Relaxed crystal structures

Tb3Au5Zn6 (Immm), relaxed in r2SCAN:
{"group": "Immm", "cell": {"a": 4.325, "b": 9.558, "c": 12.635}, "sites": [["Tb", "2a", 0, 0, 0], ["Tb", "4i", 0, 0, 0.2919], ["Au", "2d", 0.5, 0, 0.5], ["Au", "8l", 0, 0.3554, 0.3459], ["Zn", "4h", 0, 0.1734, 0.5], ["Zn", "8l", 0, 0.2893, 0.136]]}

CsZn2As2 (I4/mmm), relaxed in r2SCAN:
{"group": "I4/mmm", "cell": {"a": 4.008, "c": 15.976}, "sites": [["Cs", "2a", 0, 0, 0], ["Zn", "4d", 0, 0.5, 0.25], ["As", "4e", 0, 0, 0.3477]]}

Cs2Zn2As2Cl (I4/mmm), relaxed in r2SCAN:
{"group": "I4/mmm", "cell": {"a": 4.027, "c": 24.414}, "sites": [["Cl", "2a", 0, 0, 0], ["Cs", "4e", 0, 0, 0.4142], ["Zn", "4d", 0, 0.5, 0.25], ["As", "4e", 0, 0, 0.1862]]}

Rb2Zn2As2Br (I4/mmm), relaxed in r2SCAN:
{"group": "I4/mmm", "cell": {"a": 3.991, "c": 23.804}, "sites": [["Br", "2a", 0, 0, 0], ["Rb", "4e", 0, 0, 0.4121], ["Zn", "4d", 0, 0.5, 0.25], ["As", "4e", 0, 0, 0.1837]]}

K2Zn2As2Br (I4/mmm), relaxed in r2SCAN:
{"group": "I4/mmm", "cell": {"a": 3.938, "c": 22.958}, "sites": [["Br", "2a", 0, 0, 0], ["K", "4e", 0, 0, 0.4134], ["Zn", "4d", 0, 0.5, 0.25], ["As", "4e", 0, 0, 0.1805]]}

Rb2Zn2Sb2I (I4/mmm), relaxed in r2SCAN:
{"group": "I4/mmm", "cell": {"a": 4.219, "c": 25.683}, "sites": [["I", "2a", 0, 0, 0], ["Rb", "4e", 0, 0, 0.412], ["Zn", "4d", 0, 0.5, 0.25], ["Sb", "4e", 0, 0, 0.1826]]}

Rb3Zn4As4I (P4/mmm), relaxed in r2SCAN:
{"group": "P4/mmm", "cell": {"a": 4.023, "c": 19.939}, "sites": [["Rb", "1a", 0, 0, 0], ["As", "2h", 0.5, 0.5, 0.1129], ["Zn", "4i", 0, 0.5, 0.1913], ["As", "2g", 0, 0, 0.2697], ["Rb", "2h", 0.5, 0.5, 0.3831], ["I", "1b", 0, 0, 0.5]]}

Rb2Zn2P2Cl (I4/mmm), relaxed in PBEsol:
{"group": "I4/mmm", "cell": {"a": 3.842, "c": 22.574}, "sites": [["Cl", "2a", 0, 0, 0], ["Rb", "4e", 0, 0, 0.4138], ["Zn", "4d", 0, 0.5, 0.25], ["P", "4e", 0, 0, 0.1838]]}

Rb3Zn4As4Br (P4/mmm), relaxed in PBEsol:
{"group": "P4/mmm", "cell": {"a": 3.941, "c": 19.33}, "sites": [["Rb", "1a", 0, 0, 0], ["As", "2h", 0.5, 0.5, 0.1138], ["Zn", "4i", 0, 0.5, 0.1958], ["As", "2g", 0, 0, 0.2779], ["Rb", "2h", 0.5, 0.5, 0.3934], ["Br", "1b", 0, 0, 0.5]]}

Rb3Zn4As4Br (P4/mmm), relaxed in r2SCAN:
{"group": "P4/mmm", "cell": {"a": 3.985, "c": 19.582}, "sites": [["Rb", "1a", 0, 0, 0], ["As", "2h", 0.5, 0.5, 0.116], ["Zn", "4i", 0, 0.5, 0.1963], ["As", "2g", 0, 0, 0.2766], ["Rb", "2h", 0.5, 0.5, 0.393], ["Br", "1b", 0, 0, 0.5]]}

Rb3Zn4As4Br (Amm2), relaxed in r2SCAN:
{"group": "Amm2", "cell": {"a": 8.42, "b": 4.212, "c": 38.927}, "sites": [["As", "4c", 0.2623, 0, 0], ["Zn", "2a", 0, 0, 0.0379], ["Zn", "2a", 0, 0, 0.9631], ["Zn", "2b", 0.5, 0, 0.0433], ["Zn", "2b", 0.5, 0, 0.9564], ["Zn", "4c", 0.2565, 0, 0.5408], ["Zn", "4c", 0.2573, 0, 0.4596], ["As", "2a", 0, 0, 0.5727], ["As", "2a", 0, 0, 0.4283], ["As", "2b", 0.5, 0, 0.5779], ["As", "2b", 0.5, 0, 0.4215], ["Rb", "4c", 0.2469, 0, 0.1289], ["Rb", "4c", 0.2304, 0, 0.8735], ["Rb", "4c", 0.2287, 0, 0.234], ["Br", "2a", 0, 0, 0.6798], ["Br", "2b", 0.5, 0, 0.6933], ["As", "2a", 0, 0, 0.7868], ["As", "2a", 0, 0, 0.3194]]}
